Relaxed surfaces of N2Al2Tl (P3m1)

Miller indices refer to the conventional cell with roughly a = 3.1 Å, c = 16.6 Å. A slab's termination, or an adsorbate's site, needn't be the most stable one. Unless it was free, the lattice is the bulk crystal's, which may come from another functional.

A (0001) slab (4 Al, 4 N and 2 Tl atoms), relaxed in r2SCAN with the first 4 atoms held:
10
Lattice="3.1482 0 0 -1.5741 2.7264 0 0 0 27.6004" pbc="T T F"
N 0 1.818 12.085
Al 0 0 12.563
N 0 0 14.514
Al 0 1.818 14.997
Tl 0 0 7.221
N 0 0 9.659
Al 0 1.818 10.136
N 0 1.817 16.95
Al 0 0 17.465
Tl 1.574 0.907 20.321
